Relaxed structures from a DFT study of these cases:
- (dimethylamino)trimethylsilane adsorbed on amorphous SiO2 with 4.1 Si-CH3 per nm²
- the reaction SiMe3(NMe2) → SiMe3* + NMe2* (opening one of the surface's Si-O bonds; SiMe3(NMe2) = (dimethylamino)trimethylsilane) on amorphous SiO2 with 4.1 Si-CH3 per nm²

They can include metastable forms and reference structures, such as a clean host or a free molecule. Learned potentials proposed many of the starting structures, and made any amorphous part.

A slab (C11H39NO54Si30), relaxed in r2SCAN+rVV10 with the first 34 atoms held:
135
Lattice="12.0481 0 0 -0.1842 12.0409 0 0 0 32.5" pbc="T T F"
H 6.495 8.504 6
H 1.397 2.37 6.221
H 5.891 4.253 6.189
H 11.44 11.547 6.236
O 0.269 11.59 6.618
O 0.771 2.226 6.933
O 8.161 3.645 7.092
H 10.634 4.226 7.212
Si 6.606 3.958 7.436
Si 6.571 8.685 7.449
Si 0.771 0.764 7.654
O 7.192 10.182 7.744
H 2.94 4.14 7.884
Si 9.444 3.98 8.027
O 5.941 2.668 8.148
O 7.549 7.546 8.092
O 5.076 8.57 8.086
O 2.237 0.405 8.21
O 6.488 5.182 8.481
O 9.145 0.083 8.704
O 11.695 0.874 8.784
O 9.067 5.368 8.81
O 3.884 10.753 8.875
O 9.703 2.679 8.951
Si 7.654 6.183 8.968
Si 7.948 10.878 9
Si 3.326 0.06 9.346
Si 10.2 1.178 9.301
Si 4.285 9.267 9.312
O 8.806 9.659 9.647
O 2.968 8.441 9.835
O 6.863 11.426 10.101
O 5.329 9.28 10.562
O 2.308 11.819 10.685
Si 2.997 4.309 9.335
O 2.991 5.903 9.486
O 4.469 1.165 9.659
Si 5.356 2.519 9.667
O 4.364 3.744 9.986
O 1.774 3.637 10.165
O 7.326 6.456 10.526
Si 2.847 7.034 10.6
O 6.511 2.624 10.817
O 10.339 1.089 10.9
Si 9.221 9.483 11.204
O 1.422 6.819 11.35
O 10.702 10.04 11.439
O 11.706 3.284 11.579
O 4.143 7.036 11.592
Si 1.277 3.347 11.681
O 9.04 7.971 11.716
Si 7.107 11.458 11.712
O 9.019 3.143 11.818
Si 10.443 2.338 11.93
Si 4.981 8.404 11.919
Si 7.574 2.407 12.025
Si 7.699 7.087 11.963
Si 2.022 0.324 12.126
O 7.933 0.841 12.055
O 8.202 10.354 12.094
O 1.968 1.957 12.196
O 0.337 11.857 12.349
O 6.423 7.964 12.514
O 1.663 4.596 12.68
Si 11.464 10.605 12.744
Si 1.181 6.158 12.82
O 5.889 11.237 12.752
O 3.978 9.263 12.854
O 8.047 5.987 13.071
O 0.351 9.36 13.181
O 2.791 11.676 13.246
O 10.75 1.772 13.399
O 7.06 2.717 13.538
O 11.739 6.197 13.474
O 1.967 7.21 13.804
Si 3.386 10.322 13.932
O 10.428 11.189 13.865
H 10.422 4.339 14.156
H 3.864 2.592 14.251
H 8.936 3.477 14.252
Si 1.174 8.559 14.323
Si 6.002 11.199 14.414
Si 10.337 0.652 14.496
Si 8.575 5.854 14.619
C 9.499 4.258 14.731
H 7.089 9.065 14.714
H 8.31 10.325 14.709
O 8.776 0.959 14.833
H 4.113 4.909 14.843
Si 7.374 1.812 14.899
H 2.228 2.509 14.911
O 2.272 9.596 14.866
O 4.562 10.687 14.95
O 6.233 0.674 14.952
Si 11.308 6.677 15.014
O 9.719 6.998 14.961
C 7.308 10.079 15.049
C 3.296 2.416 15.172
O 0.066 8.06 15.385
H 3.492 1.39 15.484
H 2.48 4.957 15.501
H 6.349 5.375 15.541
H 6.715 7.098 15.605
H 9.752 3.954 15.743
C 7.136 6.1 15.749
H 0.378 0.729 15.769
C 3.526 4.726 15.752
H -0.007 4.466 15.926
C 11.365 0.838 16.008
H 7.288 10.091 16.141
N 3.699 3.358 16.201
C 11.846 5.466 16.312
H 11.216 1.821 16.458
C 7.175 2.758 16.455
H 6.146 3.132 16.478
H 3.857 5.435 16.514
H 7.857 3.583 16.621
H 11.111 0.081 16.752
H 0.719 5.839 16.762
H 7.42 6.007 16.799
H 11.106 5.382 17.11
H 7.284 2.048 17.279
H 4.989 0.957 17.562
H 3.308 0.452 17.69
H 1.055 2.461 17.866
Si 3.5 2.931 17.873
C 4.048 1.156 18.078
H 1.365 4.103 18.434
C 1.727 3.073 18.473
H 5.606 4.028 18.642
H 4.233 5.124 18.82
C 4.549 4.083 18.91
H 4.185 0.928 19.138
H 1.637 2.731 19.508
H 4.458 3.812 19.965

A slab (C11H39NO54Si30), relaxed in r2SCAN+rVV10 with the first 34 atoms held:
135
Lattice="12.0481 0 0 -0.1842 12.0409 0 0 0 32.5" pbc="T T F"
H 6.495 8.504 6
H 1.397 2.37 6.221
H 5.891 4.253 6.189
H 11.44 11.547 6.236
O 0.269 11.59 6.618
O 0.771 2.226 6.933
O 8.161 3.645 7.092
H 10.634 4.226 7.212
Si 6.606 3.958 7.436
Si 6.571 8.685 7.449
Si 0.771 0.764 7.654
O 7.192 10.182 7.744
H 2.94 4.14 7.884
Si 9.444 3.98 8.027
O 5.941 2.668 8.148
O 7.549 7.546 8.092
O 5.076 8.57 8.086
O 2.237 0.405 8.21
O 6.488 5.182 8.481
O 9.145 0.083 8.704
O 11.695 0.874 8.784
O 9.067 5.368 8.81
O 3.884 10.753 8.875
O 9.703 2.679 8.951
Si 7.654 6.183 8.968
Si 7.948 10.878 9
Si 3.326 0.06 9.346
Si 10.2 1.178 9.301
Si 4.285 9.267 9.312
O 8.806 9.659 9.647
O 2.968 8.441 9.835
O 6.863 11.426 10.101
O 5.329 9.28 10.562
O 2.308 11.819 10.685
Si 2.996 4.307 9.334
O 2.988 5.9 9.485
O 4.469 1.165 9.66
Si 5.356 2.519 9.667
O 4.364 3.744 9.986
O 1.775 3.631 10.164
O 7.328 6.455 10.527
Si 2.848 7.033 10.598
O 6.512 2.624 10.815
O 10.336 1.088 10.901
Si 9.222 9.484 11.204
O 1.421 6.821 11.346
O 10.703 10.041 11.439
O 11.707 3.279 11.579
O 4.144 7.033 11.589
Si 1.277 3.343 11.681
O 9.041 7.972 11.715
Si 7.106 11.457 11.712
O 9.018 3.142 11.823
Si 10.442 2.335 11.932
Si 4.982 8.401 11.918
Si 7.572 2.407 12.026
Si 7.703 7.087 11.963
Si 2.023 0.322 12.127
O 7.929 0.841 12.058
O 8.203 10.355 12.093
O 1.971 1.956 12.202
O 0.337 11.857 12.351
O 6.424 7.961 12.514
O 1.66 4.597 12.675
Si 11.461 10.607 12.746
Si 1.178 6.158 12.814
O 5.888 11.232 12.75
O 3.978 9.257 12.854
O 8.056 5.988 13.071
O 0.347 9.362 13.188
O 2.792 11.67 13.246
O 10.75 1.772 13.403
O 7.05 2.72 13.536
O 11.734 6.2 13.461
O 1.963 7.206 13.803
Si 3.387 10.317 13.932
O 10.42 11.192 13.862
H 10.411 4.331 14.171
H 8.924 3.472 14.265
Si 1.173 8.557 14.324
Si 6.003 11.196 14.413
Si 10.328 0.653 14.498
H 3.822 2.114 14.483
Si 8.573 5.854 14.622
C 9.487 4.254 14.744
H 4.166 4.485 14.739
H 7.1 9.066 14.699
H 8.315 10.333 14.709
O 8.768 0.97 14.832
O 6.229 0.671 14.949
Si 7.362 1.815 14.898
O 2.274 9.59 14.867
O 4.564 10.68 14.95
Si 11.316 6.668 15.009
O 9.725 6.986 14.975
C 7.313 10.079 15.043
H 2.152 2.25 15.053
H 2.525 4.731 15.329
C 3.197 2.122 15.383
O 0.067 8.054 15.387
H 6.344 5.384 15.541
C 3.547 4.474 15.646
H 6.699 7.109 15.561
C 7.125 6.12 15.737
H 0.355 0.659 15.793
H 9.735 3.954 15.759
H 3.296 1.141 15.851
H -0.028 4.436 15.884
C 11.346 0.822 16.017
H 7.289 10.08 16.136
N 3.62 3.176 16.286
H 3.905 5.262 16.31
C 11.887 5.442 16.278
H 11.243 1.817 16.455
C 7.157 2.76 16.456
H 6.102 3.048 16.527
H 7.778 3.637 16.587
H 0.799 5.782 16.671
H 11.048 0.088 16.768
H 7.402 6.059 16.791
H 11.192 5.388 17.119
H 7.362 2.067 17.276
H 4.01 0.549 17.945
H 1.163 1.863 18.04
Si 3.389 2.967 17.994
H 0.979 3.617 18.127
C 4.278 1.42 18.547
H 5.361 1.538 18.491
C 1.584 2.775 18.471
H 5.122 4.67 18.528
H 3.505 5.365 18.687
C 4.1 4.465 18.856
H 4.019 1.19 19.584
H 1.471 2.704 19.556
H 4.127 4.293 19.935

A slab (C11H39NO54Si30), relaxed in r2SCAN+rVV10 with the first 34 atoms held:
135
Lattice="12.0481 0 0 -0.1842 12.0409 0 0 0 32.5" pbc="T T F"
H 6.495 8.504 6
H 1.397 2.37 6.221
H 5.891 4.253 6.189
H 11.44 11.547 6.236
O 0.269 11.59 6.618
O 0.771 2.226 6.933
O 8.161 3.645 7.092
H 10.634 4.226 7.212
Si 6.606 3.958 7.436
Si 6.571 8.685 7.449
Si 0.771 0.764 7.654
O 7.192 10.182 7.744
H 2.94 4.14 7.884
Si 9.444 3.98 8.027
O 5.941 2.668 8.148
O 7.549 7.546 8.092
O 5.076 8.57 8.086
O 2.237 0.405 8.21
O 6.488 5.182 8.481
O 9.145 0.083 8.704
O 11.695 0.874 8.784
O 9.067 5.368 8.81
O 3.884 10.753 8.875
O 9.703 2.679 8.951
Si 7.654 6.183 8.968
Si 7.948 10.878 9
Si 3.326 0.06 9.346
Si 10.2 1.178 9.301
Si 4.285 9.267 9.312
O 8.806 9.659 9.647
O 2.968 8.441 9.835
O 6.863 11.426 10.101
O 5.329 9.28 10.562
O 2.308 11.819 10.685
Si 2.998 4.309 9.335
O 2.992 5.903 9.486
O 4.469 1.165 9.66
Si 5.357 2.518 9.668
O 4.365 3.744 9.986
O 1.775 3.638 10.165
O 7.325 6.456 10.526
Si 2.847 7.034 10.601
O 6.511 2.623 10.818
O 10.34 1.089 10.9
Si 9.22 9.482 11.204
O 1.422 6.818 11.35
O 10.702 10.039 11.439
O 11.707 3.285 11.579
O 4.142 7.037 11.593
Si 1.278 3.347 11.681
O 9.04 7.97 11.715
Si 7.107 11.458 11.712
O 9.02 3.144 11.818
Si 10.444 2.338 11.93
Si 4.982 8.404 11.92
Si 7.576 2.406 12.026
Si 7.699 7.087 11.962
Si 2.022 0.324 12.125
O 7.936 0.841 12.054
O 8.201 10.353 12.094
O 1.968 1.957 12.196
O 0.337 11.858 12.346
O 6.423 7.963 12.514
O 1.664 4.596 12.681
Si 11.465 10.605 12.743
Si 1.182 6.158 12.822
O 5.889 11.241 12.752
O 3.979 9.264 12.854
O 8.048 5.985 13.07
O 0.354 9.361 13.179
O 2.791 11.676 13.246
O 10.753 1.772 13.399
O 7.062 2.716 13.539
O 11.741 6.195 13.477
O 1.968 7.211 13.805
Si 3.387 10.323 13.933
O 10.429 11.188 13.864
H 3.827 2.559 14.238
H 10.426 4.342 14.162
H 8.94 3.478 14.251
Si 1.175 8.56 14.322
Si 6.003 11.2 14.414
Si 10.34 0.651 14.495
Si 8.575 5.855 14.618
C 9.5 4.26 14.732
H 7.091 9.065 14.703
H 8.31 10.328 14.711
O 8.78 0.961 14.834
H 4.084 4.874 14.799
Si 7.379 1.812 14.901
H 2.205 2.48 14.933
O 2.274 9.596 14.866
O 6.239 0.674 14.957
Si 11.307 6.68 15.015
O 9.718 7 14.959
C 7.308 10.077 15.046
O 4.562 10.691 14.95
C 3.279 2.39 15.172
O 0.065 8.064 15.383
H 3.483 1.368 15.489
H 2.474 4.944 15.509
H 6.35 5.371 15.538
H 6.708 7.095 15.597
H 9.748 3.955 15.746
C 3.525 4.706 15.729
C 7.134 6.1 15.745
H 0.383 0.719 15.766
H -0.018 4.47 15.943
C 11.371 0.833 16.005
H 7.283 10.082 16.138
N 3.703 3.341 16.185
C 11.84 5.475 16.32
H 11.227 1.817 16.457
C 7.178 2.763 16.454
H 6.145 3.126 16.474
H 3.887 5.419 16.472
H 7.851 3.596 16.614
H 11.113 0.077 16.75
H 0.714 5.848 16.77
H 7.416 6.013 16.797
H 11.097 5.401 17.117
H 7.295 2.06 17.284
H 5.047 0.982 17.546
H 3.381 0.445 17.733
H 1.095 2.364 17.874
Si 3.52 2.928 17.862
C 4.118 1.171 18.086
H 1.343 4.031 18.4
C 1.743 3.017 18.463
H 5.574 4.167 18.549
H 4.132 5.146 18.835
C 4.533 4.131 18.876
H 4.29 0.964 19.145
H 1.668 2.696 19.507
H 4.523 3.826 19.926

A slab (C11H39NO54Si30), relaxed in r2SCAN+rVV10 with the first 34 atoms held:
135
Lattice="12.0481 0 0 -0.1842 12.0409 0 0 0 32.5" pbc="T T F"
H 6.495 8.504 6
H 1.397 2.37 6.221
H 5.891 4.253 6.189
H 11.44 11.547 6.236
O 0.269 11.59 6.618
O 0.771 2.226 6.933
O 8.161 3.645 7.092
H 10.634 4.226 7.212
Si 6.606 3.958 7.436
Si 6.571 8.685 7.449
Si 0.771 0.764 7.654
O 7.192 10.182 7.744
H 2.94 4.14 7.884
Si 9.444 3.98 8.027
O 5.941 2.668 8.148
O 7.549 7.546 8.092
O 5.076 8.57 8.086
O 2.237 0.405 8.21
O 6.488 5.182 8.481
O 9.145 0.083 8.704
O 11.695 0.874 8.784
O 9.067 5.368 8.81
O 3.884 10.753 8.875
O 9.703 2.679 8.951
Si 7.654 6.183 8.968
Si 7.948 10.878 9
Si 3.326 0.06 9.346
Si 10.2 1.178 9.301
Si 4.285 9.267 9.312
O 8.806 9.659 9.647
O 2.968 8.441 9.835
O 6.863 11.426 10.101
O 5.329 9.28 10.562
O 2.308 11.819 10.685
Si 2.995 4.303 9.335
O 2.979 5.896 9.487
O 4.468 1.165 9.659
Si 5.356 2.519 9.667
O 4.365 3.745 9.985
O 1.777 3.616 10.162
O 7.326 6.456 10.525
Si 2.847 7.033 10.597
O 6.511 2.623 10.816
O 10.332 1.083 10.901
Si 9.223 9.483 11.204
O 1.418 6.832 11.341
O 10.704 10.04 11.442
O 11.707 3.269 11.578
O 4.145 7.03 11.585
Si 1.277 3.336 11.68
O 9.04 7.972 11.715
Si 7.104 11.454 11.711
O 9.016 3.139 11.819
Si 10.439 2.331 11.931
Si 4.981 8.399 11.917
Si 7.57 2.405 12.027
Si 7.701 7.087 11.962
Si 2.026 0.319 12.131
O 7.922 0.838 12.064
O 8.204 10.355 12.093
O 1.973 1.955 12.217
O 0.339 11.854 12.354
O 6.422 7.959 12.514
O 1.654 4.6 12.662
O 5.884 11.218 12.745
Si 1.168 6.16 12.803
Si 11.46 10.606 12.751
O 3.971 9.25 12.852
O 8.057 5.983 13.064
O 0.34 9.359 13.197
O 2.792 11.664 13.251
O 10.739 1.769 13.403
O 11.719 6.205 13.437
O 7.053 2.721 13.538
O 1.954 7.196 13.803
Si 3.383 10.308 13.936
O 10.419 11.192 13.867
H 10.4 4.316 14.15
H 8.919 3.45 14.27
Si 1.166 8.548 14.329
Si 5.997 11.189 14.406
Si 10.324 0.653 14.503
H 3.99 3.547 14.591
Si 8.568 5.836 14.615
C 9.482 4.239 14.734
H 7.096 9.066 14.721
H 8.313 10.331 14.703
O 8.763 0.964 14.845
O 6.216 0.671 14.928
Si 7.355 1.81 14.898
O 2.271 9.578 14.87
O 4.565 10.665 14.949
Si 11.313 6.651 14.994
O 9.722 6.962 14.983
C 7.313 10.084 15.047
H 2.325 3.769 15.131
H 3.459 5.132 15.17
C 3.367 4.058 15.338
O 0.06 8.036 15.388
H 6.316 5.383 15.495
H 6.716 7.1 15.573
H 9.744 3.952 15.75
C 7.113 6.094 15.721
H 0.368 0.71 15.765
H 11.957 4.388 15.848
C 11.358 0.829 16.012
H 7.295 10.104 16.14
H 4.189 1.689 16.194
C 11.921 5.408 16.226
H 11.225 1.81 16.473
C 7.14 2.749 16.459
H 6.143 3.203 16.481
H 0.886 5.694 16.514
H 7.874 3.521 16.663
N 3.779 3.7 16.68
H 11.104 0.068 16.752
H 7.375 5.993 16.776
H 4.531 6.761 16.776
H 2.567 1.96 16.856
C 3.621 2.276 16.924
H 2.773 6.795 16.88
H 11.312 5.419 17.133
H 7.178 2.019 17.273
C 3.683 6.542 17.428
H 3.985 2.009 17.918
Si 3.718 4.777 18.039
H 3.744 7.222 18.282
H 1.287 4.552 18.588
H 6.147 4.808 18.57
C 2.228 4.434 19.129
C 5.239 4.51 19.097
H 5.355 3.462 19.383
H 2.256 3.414 19.521
H 2.206 5.111 19.987
H 5.177 5.094 20.02

A slab (C11H39NO54Si30), relaxed in r2SCAN+rVV10 with the first 34 atoms held:
135
Lattice="12.0481 0 0 -0.1842 12.0409 0 0 0 32.5" pbc="T T F"
H 6.495 8.504 6
H 1.397 2.37 6.221
H 5.891 4.253 6.189
H 11.44 11.547 6.236
O 0.269 11.59 6.618
O 0.771 2.226 6.933
O 8.161 3.645 7.092
H 10.634 4.226 7.212
Si 6.606 3.958 7.436
Si 6.571 8.685 7.449
Si 0.771 0.764 7.654
O 7.192 10.182 7.744
H 2.94 4.14 7.884
Si 9.444 3.98 8.027
O 5.941 2.668 8.148
O 7.549 7.546 8.092
O 5.076 8.57 8.086
O 2.237 0.405 8.21
O 6.488 5.182 8.481
O 9.145 0.083 8.704
O 11.695 0.874 8.784
O 9.067 5.368 8.81
O 3.884 10.753 8.875
O 9.703 2.679 8.951
Si 7.654 6.183 8.968
Si 7.948 10.878 9
Si 3.326 0.06 9.346
Si 10.2 1.178 9.301
Si 4.285 9.267 9.312
O 8.806 9.659 9.647
O 2.968 8.441 9.835
O 6.863 11.426 10.101
O 5.329 9.28 10.562
O 2.308 11.819 10.685
Si 2.996 4.305 9.336
O 2.979 5.898 9.49
O 4.468 1.166 9.659
Si 5.356 2.519 9.667
O 4.367 3.747 9.985
O 1.779 3.622 10.167
O 7.322 6.459 10.523
Si 2.845 7.034 10.601
O 6.512 2.623 10.817
O 10.334 1.082 10.9
Si 9.224 9.483 11.204
O 1.418 6.829 11.35
O 10.706 10.038 11.44
O 11.708 3.27 11.577
O 4.143 7.033 11.589
Si 1.278 3.338 11.683
O 9.04 7.971 11.714
Si 7.106 11.454 11.711
O 9.019 3.138 11.816
Si 10.441 2.33 11.93
Si 4.981 8.401 11.919
Si 7.573 2.407 12.027
Si 7.699 7.087 11.959
Si 2.027 0.321 12.131
O 7.923 0.839 12.063
O 8.207 10.356 12.093
O 1.975 1.956 12.216
O 0.34 11.857 12.35
O 6.423 7.961 12.515
O 1.652 4.599 12.673
Si 11.466 10.605 12.746
O 5.886 11.218 12.744
Si 1.168 6.159 12.814
O 3.972 9.253 12.854
O 8.052 5.975 13.054
O 0.353 9.36 13.184
O 2.793 11.668 13.251
O 10.745 1.767 13.401
O 7.065 2.723 13.541
O 11.722 6.203 13.457
O 1.955 7.197 13.812
Si 3.385 10.312 13.937
O 10.427 11.187 13.866
H 10.421 4.327 14.161
H 8.938 3.461 14.253
Si 1.169 8.553 14.328
Si 6.002 11.189 14.405
Si 10.334 0.649 14.501
H 3.849 2.982 14.592
Si 8.567 5.839 14.604
C 9.494 4.248 14.73
H 7.096 9.063 14.716
H 8.315 10.326 14.705
O 8.773 0.959 14.842
O 6.227 0.67 14.926
Si 7.368 1.808 14.898
O 2.273 9.584 14.871
O 4.567 10.671 14.949
H 3.356 4.629 15.003
Si 11.293 6.673 15.002
O 9.702 6.989 14.958
C 7.313 10.079 15.046
H 2.215 3.282 15.189
C 3.27 3.584 15.303
O 0.052 8.055 15.381
H 6.335 5.332 15.487
H 6.673 7.064 15.533
H 9.741 3.953 15.747
C 7.105 6.075 15.706
H 0.38 0.725 15.757
H 0.005 4.463 15.886
C 11.37 0.831 16.007
H 7.292 10.096 16.139
C 11.836 5.453 16.287
H 4.256 1.36 16.353
H 2.718 6.411 16.409
H 11.224 1.81 16.468
C 7.156 2.737 16.464
H 6.136 3.137 16.503
H 7.856 3.545 16.649
H 4.461 6.507 16.607
H 11.126 0.066 16.747
N 3.765 3.387 16.651
H 0.693 5.834 16.76
H 7.363 6.004 16.764
C 3.687 1.989 17.046
H 2.649 1.617 17.06
H 11.086 5.343 17.073
C 3.528 6.282 17.129
H 7.249 2.01 17.275
Si 3.591 4.581 17.902
H 3.4 7.037 17.909
H 4.105 1.845 18.045
H 1.175 4.089 18.333
H 5.991 4.761 18.525
C 2.065 4.248 18.946
C 5.071 4.488 19.044
H 5.209 3.486 19.457
H 2.207 3.35 19.554
H 1.856 5.074 19.63
H 4.946 5.171 19.889

A slab (C11H39NO54Si30), relaxed in r2SCAN+rVV10 with the first 34 atoms held:
135
Lattice="12.0481 0 0 -0.1842 12.0409 0 0 0 32.5" pbc="T T F"
H 6.495 8.504 6
H 1.397 2.37 6.221
H 5.891 4.253 6.189
H 11.44 11.547 6.236
O 0.269 11.59 6.618
O 0.771 2.226 6.933
O 8.161 3.645 7.092
H 10.634 4.226 7.212
Si 6.606 3.958 7.436
Si 6.571 8.685 7.449
Si 0.771 0.764 7.654
O 7.192 10.182 7.744
H 2.94 4.14 7.884
Si 9.444 3.98 8.027
O 5.941 2.668 8.148
O 7.549 7.546 8.092
O 5.076 8.57 8.086
O 2.237 0.405 8.21
O 6.488 5.182 8.481
O 9.145 0.083 8.704
O 11.695 0.874 8.784
O 9.067 5.368 8.81
O 3.884 10.753 8.875
O 9.703 2.679 8.951
Si 7.654 6.183 8.968
Si 7.948 10.878 9
Si 3.326 0.06 9.346
Si 10.2 1.178 9.301
Si 4.285 9.267 9.312
O 8.806 9.659 9.647
O 2.968 8.441 9.835
O 6.863 11.426 10.101
O 5.329 9.28 10.562
O 2.308 11.819 10.685
Si 2.996 4.308 9.336
O 2.993 5.902 9.481
O 4.47 1.164 9.66
Si 5.356 2.519 9.667
O 4.362 3.743 9.986
O 1.775 3.641 10.174
O 7.326 6.459 10.525
Si 2.853 7.032 10.596
O 6.513 2.631 10.815
O 10.336 1.083 10.9
Si 9.224 9.485 11.203
O 1.428 6.818 11.345
O 10.708 10.038 11.433
O 11.709 3.27 11.589
O 4.149 7.032 11.586
Si 1.279 3.342 11.69
O 9.042 7.974 11.717
Si 7.106 11.457 11.712
O 9.022 3.138 11.822
Si 10.443 2.326 11.936
Si 4.985 8.401 11.919
Si 7.572 2.411 12.025
Si 7.703 7.088 11.961
Si 2.025 0.322 12.128
O 7.922 0.844 12.055
O 8.207 10.36 12.093
O 1.977 1.956 12.205
O 0.337 11.859 12.349
O 6.427 7.963 12.516
O 1.652 4.596 12.69
Si 11.468 10.603 12.739
Si 1.172 6.159 12.811
O 5.888 11.228 12.751
O 3.978 9.251 12.857
O 8.057 5.98 13.059
O 0.361 9.361 13.175
O 2.789 11.662 13.244
O 10.746 1.755 13.406
O 11.719 6.217 13.437
O 7.057 2.728 13.537
O 1.956 7.197 13.811
Si 3.384 10.311 13.934
O 10.425 11.174 13.86
H 10.422 4.329 14.115
H 8.953 3.442 14.258
Si 1.169 8.554 14.322
Si 5.992 11.206 14.413
Si 10.315 0.632 14.494
Si 8.576 5.827 14.606
C 9.513 4.24 14.711
H 8.3 10.315 14.695
O 8.749 0.938 14.807
H 7.06 9.074 14.768
O 6.203 0.69 14.936
Si 7.362 1.811 14.892
H 3.69 2.504 14.867
O 2.272 9.584 14.87
Si 11.307 6.669 14.991
O 9.714 6.969 14.975
O 4.559 10.679 14.951
H 2.069 3.157 15.124
C 7.302 10.096 15.062
H 2.366 1.427 15.267
O 0.049 8.06 15.374
C 2.787 2.413 15.476
H 6.339 5.327 15.476
H 6.703 7.05 15.587
H 9.793 3.956 15.722
C 7.121 6.049 15.719
H -0.029 4.428 15.83
H 0.307 0.613 15.851
C 11.296 0.798 16.037
H 3.215 5.098 15.984
C 11.912 5.434 16.233
H 7.303 10.145 16.154
H 11.197 1.798 16.463
C 7.219 2.737 16.469
H 6.216 3.165 16.566
H 7.948 3.523 16.628
H 0.841 5.763 16.589
H 10.959 0.076 16.783
H 7.382 5.932 16.772
H 4.484 5.964 16.852
C 3.663 5.249 16.968
H 11.251 5.382 17.101
H 5.082 0.945 17.284
H 7.334 2.001 17.27
Si 3.189 2.559 17.292
N 4.159 3.994 17.507
H 2.912 5.724 17.621
H 3.554 0.166 17.654
C 4.154 1.06 17.846
H 0.981 3.481 18.016
H 1.027 1.729 18.219
C 1.616 2.644 18.315
H 5.7 4.881 18.621
C 4.852 4.2 18.764
H 4.386 1.072 18.913
H 5.246 3.258 19.145
H 1.854 2.771 19.375
H 4.208 4.642 19.542

A slab (C6H24O54Si29), relaxed in r2SCAN+rVV10 with the first 34 atoms held:
113
Lattice="12.0481 0 0 -0.1842 12.0409 0 0 0 32.5" pbc="T T F"
H 6.495 8.504 6
H 1.397 2.37 6.221
H 5.891 4.253 6.189
H 11.44 11.547 6.236
O 0.269 11.59 6.618
O 0.771 2.226 6.933
O 8.161 3.645 7.092
H 10.634 4.226 7.212
Si 6.606 3.958 7.436
Si 6.571 8.685 7.449
Si 0.771 0.764 7.654
O 7.192 10.182 7.744
H 2.94 4.14 7.884
Si 9.444 3.98 8.027
O 5.941 2.668 8.148
O 7.549 7.546 8.092
O 5.076 8.57 8.086
O 2.237 0.405 8.21
O 6.488 5.182 8.481
O 9.145 0.083 8.704
O 11.695 0.874 8.784
O 9.067 5.368 8.81
O 3.884 10.753 8.875
O 9.703 2.679 8.951
Si 7.654 6.183 8.968
Si 7.948 10.878 9
Si 3.326 0.06 9.346
Si 10.2 1.178 9.301
Si 4.285 9.267 9.312
O 8.806 9.659 9.647
O 2.968 8.441 9.835
O 6.863 11.426 10.101
O 5.329 9.28 10.562
O 2.308 11.819 10.685
Si 2.996 4.306 9.335
O 2.989 5.9 9.48
O 4.468 1.165 9.659
Si 5.356 2.518 9.666
O 4.365 3.745 9.985
O 1.779 3.631 10.172
O 7.331 6.455 10.527
Si 2.85 7.031 10.595
O 6.513 2.623 10.813
O 10.332 1.085 10.901
Si 9.224 9.486 11.203
O 1.421 6.819 11.338
O 10.703 10.05 11.439
O 11.708 3.27 11.581
O 4.148 7.028 11.582
Si 1.279 3.34 11.688
O 9.045 7.975 11.715
Si 7.104 11.454 11.711
O 9.016 3.141 11.82
Si 10.439 2.333 11.932
Si 4.982 8.397 11.916
Si 7.57 2.407 12.025
Si 7.707 7.088 11.962
Si 2.027 0.32 12.131
O 7.92 0.839 12.067
O 8.204 10.356 12.093
O 1.976 1.956 12.215
O 0.339 11.861 12.356
O 6.425 7.959 12.512
O 1.65 4.597 12.682
Si 11.457 10.614 12.75
O 5.883 11.216 12.742
Si 1.165 6.16 12.805
O 3.969 9.247 12.848
O 8.07 5.989 13.068
O 0.335 9.365 13.194
O 2.794 11.663 13.247
O 10.734 1.774 13.407
O 11.714 6.211 13.436
O 7.05 2.724 13.536
O 1.948 7.203 13.799
Si 3.383 10.305 13.932
O 10.414 11.198 13.864
H 10.393 4.315 14.179
H 8.918 3.443 14.305
Si 1.161 8.553 14.325
Si 5.996 11.186 14.404
Si 10.318 0.657 14.505
Si 8.565 5.842 14.624
H 7.119 9.073 14.7
H 8.319 10.352 14.711
O 8.757 0.973 14.849
C 9.473 4.242 14.76
O 6.208 0.668 14.924
Si 7.344 1.808 14.891
O 2.269 9.581 14.865
O 4.567 10.653 14.945
Si 11.32 6.652 14.998
O 9.726 6.956 15.004
C 7.319 10.088 15.043
H 6.279 5.448 15.413
O 0.056 8.045 15.386
H 6.738 7.139 15.593
C 7.094 6.112 15.707
H 0.353 0.71 15.786
H 9.734 3.972 15.781
H -0.034 4.396 15.816
C 11.34 0.826 16.021
H 7.291 10.093 16.135
C 11.96 5.407 16.215
H 11.199 1.803 16.488
C 7.112 2.746 16.455
H 6.092 3.134 16.486
H 0.92 5.711 16.505
H 7.797 3.567 16.636
H 11.077 0.059 16.752
H 7.311 5.952 16.764
H 11.354 5.386 17.124
H 7.209 2.029 17.273
